Relaxed surfaces of Ta3Re (P4/mmm)

Miller indices refer to the conventional cell with roughly a = 3.2 Å, c = 6.6 Å. A slab's termination, or an adsorbate's site, needn't be the most stable one. Unless it was free, the lattice is the bulk crystal's, which may come from another functional.

A (110) slab (7 Re and 21 Ta atoms), relaxed in r2SCAN:
28
Lattice="4.5371 0 0 0 6.6265 0 0 0 28.5112" pbc="T T F"
Ta 0 0 7.499
Ta 2.269 1.777 7.48
Ta 2.269 4.85 7.48
Re 0 3.313 7.59
Ta 2.269 0 9.687
Ta 0 1.721 9.72
Re 2.269 3.313 9.703
Ta 0 4.906 9.72
Ta 0 0 11.998
Ta 2.269 1.731 11.991
Re 0 3.313 11.986
Ta 2.269 4.896 11.991
Ta 2.269 0 14.256
Ta 0 1.733 14.256
Re 2.269 3.313 14.256
Ta 0 4.893 14.256
Ta 0 0 16.514
Ta 2.269 1.731 16.52
Re 0 3.313 16.525
Ta 2.269 4.896 16.52
Ta 2.269 0 18.824
Ta 0 1.721 18.791
Re 2.269 3.313 18.808
Ta 0 4.906 18.791
Re 0 3.313 20.921
Ta 0 0 21.012
Ta 2.269 1.777 21.031
Ta 2.269 4.85 21.031

A (102) slab (7 Re and 21 Ta atoms), relaxed in r2SCAN:
28
Lattice="3.2082 0 0 0 9.2239 0 0 0 28.8386" pbc="T T F"
Ta 1.604 2.39 7.51
Ta 0 4.821 7.499
Ta 1.604 7.214 7.603
Re 0 0.218 7.679
Ta 1.604 0.202 9.8
Ta 0 2.564 9.808
Ta 1.604 4.916 9.828
Re 0 7.157 9.807
Ta 0 0.295 12.136
Re 0 4.916 12.101
Ta 1.604 7.155 12.069
Ta 1.604 2.671 12.165
Re 0 2.677 14.419
Ta 1.604 4.925 14.358
Ta 0 7.289 14.419
Ta 1.604 0.43 14.481
Re 0 0.439 16.738
Ta 1.604 2.684 16.674
Ta 0 5.06 16.703
Ta 1.604 7.424 16.769
Ta 1.604 0.439 19.011
Ta 0 2.791 19.031
Ta 1.604 5.153 19.039
Re 0 7.422 19.031
Re 0 5.137 21.16
Ta 1.604 7.365 21.235
Ta 0 0.534 21.34
Ta 1.604 2.965 21.328

A (001) slab (2 Re and 6 Ta atoms), relaxed in r2SCAN with the first 4 atoms held:
8
Lattice="3.2082 0 0 0 3.2082 0 0 0 26.4175" pbc="T T F"
Re 0 0 10.763
Ta 1.604 1.604 12.341
Ta 0 0 14.077
Ta 1.604 1.604 15.812
Ta 0 0 7.497
Ta 1.604 1.604 9.178
Re 0 0 17.457
Ta 1.604 1.604 18.883

A (103) slab (14 Re and 42 Ta atoms), relaxed in r2SCAN:
56
Lattice="3.2082 0 0 0 23.3704 0 0 0 27.6353" pbc="T T F"
Ta 0 0.088 7.678
Ta 1.604 2.367 8.078
Ta 1.604 14.159 8.114
Re 0 16.194 8.485
Re 0 4.516 8.577
Ta 1.604 18.37 8.746
Ta 1.604 6.671 8.818
Ta 0 9.017 9.22
Ta 0 20.749 9.155
Ta 1.604 11.319 9.736
Ta 1.604 23.074 9.869
Re 0 13.561 10.151
Re 0 1.899 10.256
Ta 1.604 15.825 10.61
Ta 1.604 4.116 10.673
Ta 0 6.424 11.121
Ta 0 18.145 11.065
Ta 1.604 8.709 11.562
Ta 1.604 20.416 11.556
Re 0 10.908 11.922
Re 0 22.608 12.039
Ta 1.604 13.129 12.356
Ta 1.604 1.467 12.464
Ta 0 15.457 12.899
Ta 0 3.769 12.981
Ta 1.604 17.775 13.402
Ta 1.604 6.083 13.467
Re 0 8.279 13.818
Re 0 19.964 13.818
Ta 1.604 10.475 14.168
Ta 1.604 22.154 14.233
Ta 0 1.101 14.737
Ta 0 12.79 14.654
Ta 1.604 15.092 15.171
Ta 1.604 3.43 15.28
Re 0 17.32 15.596
Re 0 5.65 15.713
Ta 1.604 7.849 16.073
Ta 1.604 19.513 16.08
Ta 0 10.135 16.515
Ta 0 21.784 16.571
Ta 1.604 0.733 17.025
Ta 1.604 12.442 16.962
Re 0 14.659 17.379
Re 0 2.998 17.484
Ta 1.604 16.855 17.766
Ta 1.604 5.239 17.899
Ta 0 7.542 18.416
Ta 0 19.18 18.48
Ta 1.604 9.888 18.817
Ta 1.604 21.559 18.889
Re 0 12.043 19.059
Re 0 0.364 19.151
Ta 1.604 2.399 19.521
Ta 1.604 14.192 19.557
Ta 0 16.47 19.957
